Relaxed point defects in Ca2Al2Sn2O9 (Pbcn)

Each is one defect in a periodic cell, named by the atoms that it adds and removes. Nearby atoms may have rearranged, and its site needn't be the most stable one. Unless it was free, the lattice is the bulk crystal's, which may come from another functional.

Ca in place of one O atom (Al16Ca17O71Sn16, charge +2), loosely relaxed in r2SCAN:
120
Lattice="8.9948 -5.5003 0 8.9948 5.5003 0 0 0 14.9142" pbc="T T T"
Al 10.496 -1.672 0.356
Al 3.073 1.082 0.405
Al 12.141 1.066 0.421
Al 10.44 3.795 0.391
O 8.907 -1.11 0.844
O 11.001 -3.174 1.067
O 2.464 -0.422 1.051
O 11.497 -0.421 1.069
O 13.674 1.529 1.132
O 4.597 1.554 1.115
O 11.1 2.332 1.067
O 8.899 4.226 1.089
O 7.611 -3.842 1.242
O 5.818 -0.956 1.211
O 14.992 -1.037 1.349
O 7.514 1.712 1.337
Sn 7.453 -1.924 1.861
Ca 9.628 -4.808 2.132
Ca 9.64 0.8 2.115
Ca 3.865 -1.966 2.197
Ca 12.915 -1.951 2.176
Sn 14.929 0.725 2.482
Sn 5.855 0.813 2.474
Sn 7.63 3.504 2.465
O 7.514 -0.245 3.198
O 6.15 -2.879 3.28
O 16.572 -0.132 3.382
O 6.067 2.583 3.435
O 9.041 2.611 3.718
O 4.571 -0.187 3.782
O 13.556 -0.136 3.751
O 10.515 -0.116 4.032
O 12.153 -2.99 4.054
O 1.531 -0.21 4.075
O 12.079 2.565 4.129
Ca 7.494 -1.862 4.682
Sn 10.403 -2.096 4.81
Sn 3.128 0.732 5.017
Sn 12.108 0.686 4.992
Sn 10.437 3.465 4.994
Ca 14.086 -2.035 5.335
Ca 8.506 0.895 5.306
Ca 8.521 -4.934 5.427
Ca 4.832 -2.07 5.509
O 10.52 -3.868 6.141
O 11.978 -1.109 6.068
O 10.508 1.695 6.134
O 2.977 -1.042 6.18
O 9.044 -1.283 6.315
O 6.963 -3.195 6.427
O 6.548 -0.534 6.371
O 15.61 -0.48 6.392
O 4.388 1.43 6.413
O 13.386 1.386 6.392
O 6.959 2.24 6.39
O 9.142 4.117 6.393
Al 5.932 0.975 7.049
Al 14.941 0.977 7.061
Al 7.585 3.712 7.064
Al 7.605 -1.717 7.227
Al 10.424 -3.8 7.908
Al 12.076 -1.061 7.852
Al 10.421 1.695 7.916
Al 3.077 -1.036 7.963
O 8.838 -4.216 8.512
O 11.044 -2.305 8.531
O 4.67 -1.5 8.512
O 13.654 -1.485 8.475
O 11.464 0.424 8.523
O 8.864 1.228 8.542
O 2.443 0.44 8.597
O 11.051 3.178 8.568
O 5.994 0.994 8.812
O 14.977 1.037 8.819
O 7.541 3.759 8.817
O 7.561 -1.695 8.932
Ca 3.935 1.998 9.597
Ca 12.909 1.96 9.623
Ca 9.569 4.726 9.627
Ca 9.644 -0.769 9.678
Sn 14.892 -0.769 9.914
Sn 7.609 1.974 9.95
Sn 7.612 -3.523 9.981
Sn 5.892 -0.754 9.984
O 16.5 0.147 10.842
O 5.988 2.916 10.823
O 5.997 -2.586 10.874
O 7.49 0.181 10.901
O 9.002 -2.616 11.202
O 4.482 0.144 11.171
O 13.503 0.126 11.167
O 8.998 2.875 11.186
O 12.019 -2.566 11.486
O 1.495 0.18 11.486
O 10.511 0.181 11.537
O 11.983 2.917 11.489
Sn 10.426 -3.503 12.4
Sn 3.069 -0.751 12.385
Sn 12.118 -0.752 12.424
Sn 10.403 2 12.434
Ca 5.089 2.006 12.708
Ca 14.056 1.961 12.709
Ca 8.404 4.693 12.711
Ca 8.448 -0.75 12.773
O 10.507 -1.72 13.52
O 3.049 1.04 13.548
O 10.459 3.796 13.542
O 12.058 1.04 13.567
O 9.146 -4.275 13.75
O 4.325 -1.534 13.731
O 13.348 -1.507 13.843
O 15.51 0.422 13.791
O 6.537 0.468 13.793
O 9.149 1.274 13.841
O 6.953 3.196 13.833
O 6.953 -2.291 13.934
Al 5.828 -1 14.339
Al 7.599 -3.853 14.368
Al 14.904 -1.059 14.477
Al 7.586 1.712 14.469

Ca in place of one O atom (Al16Ca17O71Sn16, charge +4), loosely relaxed in r2SCAN:
120
Lattice="8.9948 -5.5003 0 8.9948 5.5003 0 0 0 14.9142" pbc="T T T"
Al 6.51 -3.79 0.047
Al 10.38 -1.737 0.375
Al 3.086 1.029 0.413
Al 12.208 0.959 0.369
Al 10.484 3.655 0.459
O 13.914 1.395 0.835
O 10.744 -3.387 0.877
O 2.428 -0.462 1.025
O 11.55 -0.549 0.967
O 8.88 -1.223 1.095
O 4.586 1.53 1.107
O 11.227 2.226 1.09
O 8.939 4.252 1.114
O 7.636 -3.852 1.381
O 5.935 -1.042 1.358
O 15.022 -1.036 1.428
O 7.569 1.687 1.382
Ca 9.657 0.739 2.196
Ca 12.941 -1.985 2.255
Ca 3.908 -1.929 2.266
Ca 9.687 -4.693 2.513
Sn 7.645 -1.975 2.506
Sn 5.9 0.756 2.503
Sn 7.662 3.451 2.531
Sn 14.982 0.66 2.698
O 5.987 -2.941 3.332
O 7.498 -0.18 3.407
O 6.01 2.577 3.409
O 16.608 -0.23 3.492
O 13.482 -0.161 3.735
O 4.514 -0.129 3.743
O 9.073 2.587 3.721
O 8.978 -2.879 3.783
O 11.945 -2.995 4.021
O 10.545 -0.218 4.041
O 12.021 2.548 4.075
O 1.58 -0.228 4.151
Sn 10.417 -2.003 5.013
Sn 3.145 0.744 5.048
Sn 12.081 0.742 5.015
Sn 10.44 3.47 5.035
Ca 5.112 -1.983 5.311
Ca 14.109 -1.998 5.346
Ca 8.412 0.759 5.304
Ca 8.455 -4.739 5.448
O 10.5 -3.782 6.129
O 12.052 -1.058 6.111
O 3.087 -1.047 6.142
O 10.469 1.683 6.106
O 6.952 -3.166 6.365
O 9.161 -1.245 6.386
O 6.553 -0.423 6.375
O 15.564 -0.426 6.385
O 4.364 1.524 6.44
O 13.36 1.498 6.356
O 6.958 2.32 6.363
O 9.174 4.226 6.408
Al 7.597 -1.681 7.012
Al 5.938 1.058 7.024
Al 14.909 1.066 6.994
Al 7.604 3.794 7.009
Al 10.411 -3.755 7.89
Al 3.084 -1.013 7.903
Al 12.078 -1.022 7.885
Al 10.409 1.724 7.873
O 8.842 -4.211 8.484
O 13.639 -1.483 8.526
O 11.448 0.464 8.53
O 8.845 1.257 8.477
O 11.042 3.209 8.523
O 11.053 -2.287 8.565
O 4.631 -1.432 8.571
O 2.42 0.462 8.57
O 7.533 -1.645 8.786
O 5.976 1.108 8.809
O 14.932 1.108 8.762
O 7.541 3.816 8.781
Ca 3.944 2 9.473
Ca 12.878 2.043 9.542
Ca 9.58 4.776 9.549
Ca 9.58 -0.695 9.571
Sn 7.568 -3.44 9.833
Sn 14.906 -0.686 9.838
Sn 5.887 -0.682 9.926
Sn 7.611 2.013 9.854
O 6.043 -2.481 10.835
O 16.473 0.271 10.777
O 7.463 0.245 10.869
O 6.209 3.102 10.968
O 8.988 -2.561 11.123
O 13.554 0.251 11.128
O 9.09 2.81 11.072
O 4.409 0.198 11.179
O 12.203 -2.458 11.415
O 10.528 0.144 11.547
O 11.947 2.992 11.526
O 1.27 0.249 11.657
Sn 10.565 -3.323 12.094
Ca 7.964 4.283 12.327
Sn 3.002 -0.691 12.426
Sn 12.221 -0.642 12.365
Sn 10.387 1.989 12.43
Ca 13.984 2.155 12.54
Ca 8.338 -0.805 12.719
Ca 5.133 1.973 12.7
O 10.35 -1.869 13.506
O 2.881 1.101 13.539
O 12.08 1.093 13.528
O 10.305 3.861 13.597
O 4.25 -1.392 13.835
O 13.45 -1.382 13.767
O 6.563 0.39 13.832
O 9.163 1.23 13.835
O 6.706 -2.427 13.933
O 6.91 3.069 13.91
O 15.911 0.302 13.978
Al 5.809 -1.004 14.505
Al 7.61 1.61 14.534
Ca 9.19 -4.963 14.584
Al 14.977 -1.12 14.572

Ca in place of one O atom (Al16Ca17O71Sn16, charge -2), loosely relaxed in r2SCAN:
120
Lattice="8.9948 -5.5003 0 8.9948 5.5003 0 0 0 14.9142" pbc="T T T"
Al 10.385 -1.68 0.314
Al 3.008 1.041 0.415
Al 12.039 1.017 0.37
Al 10.382 3.751 0.384
O 8.785 -1.054 0.619
O 10.933 -3.188 1.014
O 11.435 -0.472 1.02
O 13.592 1.495 0.956
O 11.023 2.281 1.034
O 8.811 4.16 0.997
O 2.381 -0.46 1.059
O 4.553 1.477 1.056
O 7.423 -3.995 1.178
O 5.952 -1.066 1.293
O 14.884 -1.092 1.252
O 7.427 1.676 1.252
Ca 9.496 -4.824 1.99
Ca 3.937 -2.026 2.108
Ca 9.545 0.756 2.099
Ca 12.837 -1.992 2.205
Sn 7.756 -1.884 2.244
Sn 14.821 0.714 2.34
Sn 7.519 3.437 2.397
Sn 5.81 0.747 2.464
O 16.447 -0.219 3.295
O 7.403 -0.103 3.35
O 5.903 2.591 3.327
O 5.94 -3.064 3.417
O 8.842 2.396 3.536
O 13.512 -0.186 3.655
O 4.35 -0.13 3.661
O 10.552 -0.038 3.995
O 12.138 2.537 3.994
O 10.132 -4.759 4.144
O 12.157 -2.79 4.159
Ca 7.91 -3.755 4.359
Sn 10.352 3.403 4.697
Sn 10.301 -1.935 5.009
Sn 12.164 0.747 4.954
Sn 3.04 0.893 5.003
Ca 4.986 -1.923 5.229
Ca 8.485 0.701 5.238
Ca 14.109 -1.984 5.286
O 10.56 1.73 6.034
O 12.07 -0.974 6.12
O 3.098 -0.848 6.175
O 13.609 1.442 6.243
Ca 9.172 -5.297 6.276
O 4.461 1.516 6.346
O 10.711 -3.7 6.442
O 7.258 -3.259 6.442
O 6.561 -0.538 6.357
O 15.875 -0.49 6.446
O 7.001 2.214 6.372
O 9.247 -0.992 6.821
Al 5.947 0.961 7.008
Al 15.101 0.997 7.003
Al 7.684 -1.667 7.103
Al 7.587 3.576 7.229
O 9.305 3.727 7.189
Al 10.318 2.052 7.786
Al 3.198 -0.918 7.932
Al 12.055 -0.876 7.881
Al 10.575 -3.647 8.157
O 11.4 0.64 8.432
O 4.756 -1.446 8.505
O 13.648 -1.33 8.499
O 8.985 -4.256 8.61
O 11.156 -2.146 8.748
O 2.585 0.523 8.718
O 8.878 1.456 8.658
O 11.264 3.278 8.651
O 6.013 1.039 8.802
O 15.051 1.077 8.778
O 7.528 -1.719 8.869
O 7.384 3.795 8.955
Ca 9.565 -0.588 9.454
Ca 12.924 2.013 9.543
Ca 4.05 2.103 9.62
Ca 9.623 4.643 9.597
Sn 7.624 -3.491 9.951
Sn 5.917 -0.751 9.967
Sn 14.874 -0.695 9.964
Sn 7.554 2.022 10.035
O 5.995 -2.581 10.866
O 7.491 0.189 10.897
O 16.48 0.206 10.88
O 5.921 2.951 10.908
O 9.008 -2.608 11.175
O 4.511 0.132 11.205
O 13.448 0.168 11.15
O 8.976 2.922 11.224
O 12.022 -2.631 11.506
O 1.479 0.134 11.501
O 10.477 0.176 11.462
O 12.003 2.913 11.504
Sn 10.388 -3.533 12.379
Sn 3.085 -0.764 12.412
Sn 12.062 -0.777 12.36
Sn 10.394 1.988 12.395
Ca 14.023 1.976 12.711
Ca 8.392 4.698 12.73
Ca 8.417 -0.802 12.776
Ca 5.028 1.953 12.764
O 10.492 -1.742 13.469
O 11.983 1.01 13.517
O 10.462 3.774 13.537
O 2.983 1.013 13.558
O 9.09 -4.265 13.747
O 15.481 0.373 13.692
O 6.876 -2.368 13.761
O 4.318 -1.507 13.821
O 13.311 -1.514 13.753
O 6.511 0.399 13.771
O 9.101 1.278 13.75
O 6.898 3.146 13.77
Al 7.509 -3.871 14.367
Al 5.891 -1.08 14.437
Al 14.858 -1.086 14.403
Al 7.544 1.664 14.42

Ca in place of one O atom (Al16Ca17O71Sn16, charge +3, atomic moments summing to 0.7 μB), loosely relaxed in r2SCAN:
120
Lattice="8.9948 -5.5003 0 8.9948 5.5003 0 0 0 14.9142" pbc="T T T"
Al 6.494 -3.769 0.054
Al 10.413 -1.674 0.382
Al 3.103 1.036 0.413
Al 12.206 0.986 0.365
Al 10.48 3.686 0.439
O 10.773 -3.343 0.854
O 13.909 1.426 0.857
O 11.56 -0.495 1.044
O 2.413 -0.436 1.048
O 8.899 -1.21 1.118
O 4.586 1.538 1.148
O 11.224 2.259 1.079
O 8.94 4.25 1.133
O 7.629 -3.841 1.388
O 5.94 -1.039 1.351
O 15.019 -1.026 1.434
O 7.565 1.69 1.383
Ca 9.67 0.763 2.201
Ca 12.942 -1.979 2.254
Ca 3.905 -1.925 2.253
Ca 9.719 -4.666 2.521
Sn 7.644 -1.969 2.503
Sn 5.903 0.756 2.507
Sn 7.664 3.458 2.532
Sn 14.985 0.668 2.699
O 5.985 -2.934 3.337
O 7.494 -0.179 3.417
O 6.017 2.58 3.416
O 16.61 -0.222 3.495
O 13.494 -0.162 3.746
O 4.51 -0.137 3.74
O 9.063 2.583 3.733
O 8.968 -2.876 3.787
O 11.914 -3.012 3.992
O 10.544 -0.218 4.045
O 12.014 2.537 4.063
O 1.57 -0.237 4.151
Sn 10.412 -2.006 5.011
Sn 3.141 0.738 5.039
Sn 12.083 0.734 5.016
Sn 10.436 3.461 5.036
Ca 5.111 -1.986 5.307
Ca 14.121 -1.996 5.347
Ca 8.402 0.763 5.313
Ca 8.449 -4.745 5.455
O 10.496 -3.787 6.114
O 3.087 -1.063 6.123
O 12.056 -1.072 6.104
O 10.472 1.674 6.102
O 13.364 1.493 6.348
O 6.942 -3.17 6.358
O 9.147 -1.245 6.37
O 6.545 -0.418 6.374
O 15.565 -0.429 6.388
O 4.372 1.528 6.396
O 6.952 2.322 6.372
O 9.168 4.216 6.411
Al 7.587 -1.683 7.003
Al 5.925 1.062 7.035
Al 14.907 1.061 7.004
Al 7.599 3.791 7.027
Al 10.41 -3.772 7.879
Al 3.099 -1.034 7.886
Al 12.085 -1.049 7.885
Al 10.412 1.707 7.872
O 8.833 -4.23 8.454
O 11.043 -2.301 8.541
O 13.633 -1.518 8.544
O 2.438 0.449 8.512
O 11.455 0.446 8.506
O 8.841 1.263 8.465
O 11.059 3.19 8.508
O 4.642 -1.455 8.55
O 7.525 -1.655 8.766
O 5.954 1.109 8.814
O 14.928 1.083 8.768
O 7.528 3.813 8.792
Ca 9.599 4.758 9.529
Ca 9.587 -0.71 9.575
Ca 3.879 1.975 9.573
Ca 12.877 2.019 9.561
Sn 7.581 -3.448 9.833
Sn 5.903 -0.701 9.913
Sn 14.884 -0.703 9.868
Sn 7.606 2.007 9.861
O 6.022 -2.514 10.811
O 7.491 0.227 10.839
O 16.471 0.264 10.789
O 6.198 3.083 10.977
O 8.973 -2.507 11.051
O 9.083 2.825 11.065
O 4.505 0.181 11.182
O 13.51 0.185 11.151
O 1.498 0.199 11.434
O 12.068 -2.527 11.484
O 10.516 0.204 11.497
O 11.983 2.97 11.528
Sn 10.397 -3.398 12.219
Sn 3.068 -0.691 12.394
Sn 12.123 -0.705 12.399
Sn 10.399 2.01 12.42
Ca 8.004 4.303 12.352
Ca 13.998 2.087 12.533
Ca 8.366 -0.779 12.703
Ca 5.09 1.994 12.716
O 10.46 -1.633 13.528
O 12.065 1.085 13.531
O 3.008 1.044 13.563
O 10.292 3.904 13.583
O 4.261 -1.46 13.833
O 13.424 -1.377 13.804
O 6.555 0.398 13.835
O 9.152 1.273 13.823
O 6.732 -2.42 13.935
O 6.905 3.089 13.917
O 15.861 0.321 13.985
Al 5.81 -1.011 14.488
Al 7.6 1.625 14.527
Ca 9.142 -4.899 14.643
Al 14.955 -1.111 14.571

Ca in place of one O atom (Al16Ca17O71Sn16, charge +1, atomic moments summing to 0.8 μB), loosely relaxed in r2SCAN:
120
Lattice="8.9948 -5.5003 0 8.9948 5.5003 0 0 0 14.9142" pbc="T T T"
Al 10.518 -1.646 0.303
Al 3.072 1.068 0.42
Al 12.128 1.057 0.417
Al 10.442 3.787 0.406
O 8.903 -1.014 0.571
O 10.99 -3.162 1.038
O 2.449 -0.425 1.071
O 11.51 -0.433 1.077
O 4.606 1.49 1.131
O 13.663 1.517 1.087
O 11.086 2.316 1.069
O 8.888 4.216 1.073
O 7.52 -3.924 1.183
O 6.023 -1.031 1.299
O 14.978 -1.023 1.337
O 7.53 1.728 1.328
Sn 7.82 -1.983 1.931
Ca 9.579 -4.816 2.099
Ca 9.616 0.815 2.133
Ca 3.96 -1.99 2.178
Ca 12.93 -1.977 2.172
Sn 7.599 3.514 2.45
Sn 5.905 0.773 2.483
Sn 14.908 0.769 2.486
O 16.552 -0.133 3.378
O 7.541 -0.005 3.386
O 6.011 2.609 3.392
O 5.902 -2.978 3.479
O 13.518 -0.177 3.737
O 9.019 2.648 3.717
O 4.551 -0.185 3.783
O 10.508 -0.132 4.048
O 12.102 -2.978 4.065
O 1.492 -0.173 4.083
O 12.014 2.571 4.096
Ca 7.433 -1.846 4.606
Sn 10.438 -2.042 4.936
Sn 3.117 0.726 5.003
Sn 12.115 0.705 4.967
Sn 10.409 3.487 4.982
Ca 14.086 -2.026 5.307
Ca 8.48 0.93 5.308
Ca 8.491 -4.926 5.409
Ca 4.808 -2.095 5.435
O 11.992 -1.085 6.096
O 10.512 1.706 6.13
O 10.498 -3.859 6.155
O 2.966 -1.041 6.173
O 9.014 -1.253 6.312
O 6.971 -3.199 6.426
O 6.5 -0.536 6.379
O 15.588 -0.475 6.395
O 4.359 1.447 6.412
O 13.368 1.392 6.401
O 6.927 2.255 6.4
O 9.126 4.129 6.397
Al 5.903 0.98 7.046
Al 14.932 0.993 7.054
Al 7.569 3.723 7.066
Al 7.568 -1.708 7.203
Al 10.422 -3.805 7.922
Al 12.088 -1.056 7.877
Al 10.426 1.694 7.908
Al 3.081 -1.042 7.954
O 8.845 -4.231 8.531
O 11.042 -2.304 8.53
O 4.66 -1.497 8.542
O 13.655 -1.499 8.502
O 11.465 0.427 8.533
O 8.869 1.228 8.54
O 2.449 0.437 8.594
O 11.054 3.176 8.568
O 5.993 0.992 8.814
O 14.977 1.031 8.816
O 7.543 3.759 8.819
O 7.558 -1.699 8.915
Ca 3.943 1.981 9.605
Ca 12.917 1.968 9.633
Ca 9.581 4.723 9.635
Ca 9.632 -0.769 9.682
Sn 14.907 -0.771 9.921
Sn 7.618 1.971 9.95
Sn 7.613 -3.524 9.979
Sn 5.901 -0.758 9.993
O 16.519 0.142 10.837
O 6.006 2.912 10.835
O 5.992 -2.599 10.86
O 7.506 0.175 10.902
O 9.016 -2.62 11.185
O 4.504 0.136 11.197
O 13.518 0.131 11.157
O 9.021 2.879 11.166
O 12.038 -2.581 11.466
O 1.527 0.165 11.491
O 10.541 0.193 11.51
O 12.022 2.93 11.516
Sn 10.437 -3.515 12.388
Sn 12.139 -0.761 12.401
Sn 3.098 -0.748 12.437
Sn 10.424 2.005 12.424
Ca 5.105 1.984 12.727
Ca 14.053 1.989 12.731
Ca 8.41 4.679 12.719
Ca 8.457 -0.763 12.826
O 10.555 -1.728 13.469
O 3.05 1.048 13.559
O 12.052 1.027 13.56
O 10.479 3.798 13.552
O 9.131 -4.27 13.728
O 15.503 0.392 13.721
O 6.922 -2.335 13.82
O 4.344 -1.501 13.828
O 13.349 -1.523 13.83
O 6.546 0.444 13.821
O 9.142 1.306 13.791
O 6.946 3.182 13.832
Al 7.563 -3.87 14.338
Al 5.897 -1.04 14.431
Al 14.902 -1.059 14.468
Al 7.592 1.702 14.469

Ca in place of one Al atom (Al15Ca17O72Sn16, charge -1), loosely relaxed in r2SCAN:
120
Lattice="8.9948 -5.5003 0 8.9948 5.5003 0 0 0 14.9142" pbc="T T T"
Al 10.396 -1.697 0.427
Al 3.095 1.054 0.426
Al 12.074 1.056 0.432
Al 10.409 3.798 0.426
O 2.461 -0.439 1.043
O 11.046 -3.182 1.061
O 8.841 -1.243 1.06
O 11.431 -0.43 1.073
O 4.641 1.497 1.093
O 13.611 1.5 1.114
O 11.031 2.313 1.08
O 8.857 4.24 1.079
O 7.512 -3.798 1.341
O 5.943 -1.052 1.34
O 14.964 -1.048 1.35
O 7.539 1.699 1.338
Ca 9.587 -4.745 2.135
Ca 12.923 -1.969 2.124
Ca 3.874 -1.979 2.199
Ca 9.585 0.758 2.168
Sn 7.576 -1.999 2.442
Sn 5.916 0.75 2.466
Sn 14.886 0.742 2.476
Sn 7.612 3.483 2.475
O 6.009 -2.943 3.406
O 7.511 -0.184 3.378
O 16.5 -0.189 3.366
O 6.025 2.561 3.396
O 8.996 -2.873 3.622
O 4.551 -0.171 3.704
O 13.5 -0.155 3.726
O 9.003 2.58 3.716
O 1.623 -0.326 3.872
O 12.102 -2.901 3.984
O 10.5 -0.183 4.056
O 12.014 2.525 4.073
Sn 10.425 -2.032 4.874
Sn 3.118 0.726 4.882
Sn 12.106 0.719 5.005
Sn 10.412 3.485 4.965
Ca 8.328 -4.729 5.23
Ca 5.098 -2.004 5.315
Ca 14.085 -1.995 5.297
Ca 8.415 0.74 5.292
O 10.434 -3.895 5.672
O 12.024 -1.062 6.142
O 3.037 -1.031 6.097
O 10.443 1.699 6.096
O 4.371 1.466 6.307
O 13.382 1.483 6.349
O 9.116 4.268 6.294
O 6.946 -3.191 6.416
O 9.173 -1.388 6.369
O 6.593 -0.427 6.385
O 15.547 -0.424 6.386
O 6.965 2.322 6.396
Al 5.91 1.056 7.015
Al 7.596 3.822 7.04
Al 7.594 -1.708 7.051
Al 14.907 1.042 7.078
Ca 10.268 -3.636 7.791
Al 3.127 -1.021 7.89
Al 12.151 -0.961 7.94
Al 10.415 1.739 7.87
O 4.697 -1.534 8.488
O 13.74 -1.473 8.459
O 11.519 0.555 8.503
O 8.88 1.266 8.547
O 11.048 3.219 8.495
O 8.573 -4.506 8.697
O 2.573 0.373 8.712
O 7.57 -1.715 8.825
O 5.958 1.05 8.789
O 14.852 1.061 8.846
O 7.563 3.793 8.821
O 11.185 -2.054 8.853
Ca 3.879 2.023 9.636
Ca 12.88 2.032 9.635
Ca 9.656 4.735 9.648
Ca 9.6 -0.705 9.661
Sn 5.889 -0.727 9.91
Sn 14.88 -0.738 9.94
Sn 7.593 2.018 9.919
Sn 7.536 -3.513 10.014
O 5.986 2.931 10.846
O 5.971 -2.52 10.88
O 7.477 0.205 10.853
O 16.329 0.205 11.018
O 8.97 -2.612 11.236
O 4.512 0.133 11.21
O 13.436 0.124 11.185
O 8.982 2.883 11.204
O 11.97 2.94 11.525
O 12.017 -2.601 11.601
O 1.466 0.17 11.581
O 10.479 0.184 11.555
Sn 3.1 -0.744 12.442
Sn 10.383 -3.499 12.461
Sn 12.081 -0.756 12.455
Sn 10.383 2.007 12.45
Ca 8.383 -0.763 12.74
Ca 5.083 1.989 12.731
Ca 14.087 1.958 12.731
Ca 8.395 4.73 12.76
O 10.437 -1.7 13.575
O 3.049 1.034 13.577
O 12.029 1.047 13.576
O 10.451 3.782 13.575
O 6.943 -2.32 13.841
O 4.356 -1.525 13.817
O 6.528 0.429 13.847
O 9.12 1.248 13.828
O 6.937 3.179 13.845
O 9.132 -4.252 13.863
O 13.342 -1.492 13.859
O 15.523 0.435 13.871
Al 7.574 -3.804 14.489
Al 5.895 -1.064 14.479
Al 14.9 -1.058 14.494
Al 7.572 1.691 14.482

Ca in place of one Sn atom (Al16Ca17O72Sn15, charge -2), loosely relaxed in r2SCAN:
120
Lattice="8.9948 -5.5003 0 8.9948 5.5003 0 0 0 14.9142" pbc="T T T"
Al 10.421 -1.68 0.416
Al 3.109 1.039 0.408
Al 12.081 1.039 0.437
Al 10.415 3.793 0.445
O 11.09 -3.166 1.058
O 2.465 -0.442 1.087
O 11.441 -0.421 1.137
O 13.609 1.487 1.146
O 11.048 2.306 1.099
O 8.882 -1.275 1.156
O 4.627 1.493 1.155
O 8.884 4.209 1.16
O 5.959 -1.057 1.348
O 7.529 1.691 1.348
O 7.474 -3.8 1.403
O 14.968 -1.052 1.37
Ca 9.585 -4.72 2.065
Ca 12.893 -1.993 2.141
Ca 3.902 -1.996 2.163
Ca 9.591 0.752 2.162
Sn 7.581 -2.016 2.491
Sn 5.9 0.73 2.482
Sn 14.882 0.738 2.504
Sn 7.589 3.478 2.491
O 5.982 -2.935 3.429
O 7.485 -0.195 3.411
O 16.466 -0.209 3.424
O 6.01 2.543 3.42
O 8.991 -2.906 3.731
O 4.492 -0.157 3.733
O 13.481 -0.155 3.746
O 8.989 2.586 3.741
O 1.489 -0.181 4.031
O 11.987 -2.928 4.051
O 10.484 -0.181 4.069
O 11.984 2.564 4.06
Sn 10.386 -2.009 4.971
Sn 3.085 0.745 4.958
Sn 12.082 0.743 4.982
Sn 10.384 3.499 4.964
Ca 8.391 -4.732 5.27
Ca 5.071 -1.982 5.292
Ca 14.085 -1.982 5.28
Ca 8.389 0.774 5.285
O 10.448 -3.796 6.091
O 3.013 -1.039 6.093
O 12.025 -1.047 6.104
O 10.451 1.71 6.1
O 9.109 -1.251 6.329
O 6.531 -0.418 6.346
O 4.359 1.5 6.324
O 13.354 1.497 6.346
O 9.112 4.251 6.329
O 6.929 -3.178 6.358
O 15.531 -0.427 6.374
O 6.937 2.328 6.376
Al 7.562 -1.688 6.996
Al 5.896 1.061 7.015
Al 14.898 1.057 7.025
Al 7.575 3.813 7.027
Al 10.389 -3.795 7.872
Al 3.066 -1.042 7.872
Al 12.081 -1.047 7.885
Al 10.403 1.701 7.877
O 8.829 -4.234 8.496
O 11.028 -2.305 8.498
O 4.621 -1.484 8.501
O 13.634 -1.484 8.532
O 2.441 0.449 8.499
O 11.455 0.449 8.504
O 8.847 1.257 8.507
O 11.026 3.194 8.51
O 7.487 -1.673 8.746
O 14.935 1.05 8.789
O 5.944 1.061 8.777
O 7.538 3.806 8.789
Ca 9.567 -0.772 9.637
Ca 12.892 1.996 9.65
Ca 9.581 4.744 9.644
Ca 3.893 2 9.653
Sn 7.581 -3.465 9.91
Sn 5.887 -0.734 9.903
Sn 7.607 2.013 9.918
Sn 14.877 -0.73 9.952
O 5.936 -2.561 10.802
O 7.485 0.199 10.825
O 16.486 0.206 10.842
O 6.037 2.945 10.834
O 8.867 -2.477 11.069
O 4.51 0.137 11.151
O 13.512 0.182 11.199
O 9.004 2.866 11.169
O 12.208 -2.468 11.47
O 1.501 -0.044 11.495
O 10.519 0.22 11.479
O 12.029 2.896 11.543
Ca 10.387 -3.511 12.437
Sn 3.114 -0.753 12.443
Sn 10.408 2.003 12.443
Sn 12.079 -0.761 12.468
Ca 8.43 -0.792 12.715
Ca 5.061 2.026 12.717
Ca 14.098 1.974 12.726
Ca 8.481 4.796 12.765
O 10.457 -1.521 13.607
O 3.222 0.952 13.595
O 12.049 1.046 13.587
O 10.465 3.743 13.606
O 4.394 -1.571 13.813
O 6.535 0.43 13.85
O 9.124 1.258 13.82
O 6.995 -2.331 13.873
O 13.349 -1.486 13.903
O 15.492 0.452 13.864
O 6.969 3.202 13.859
O 9.138 -4.403 14.1
Al 7.59 -3.84 14.533
Al 5.923 -1.074 14.473
Al 14.912 -1.051 14.5
Al 7.578 1.694 14.474
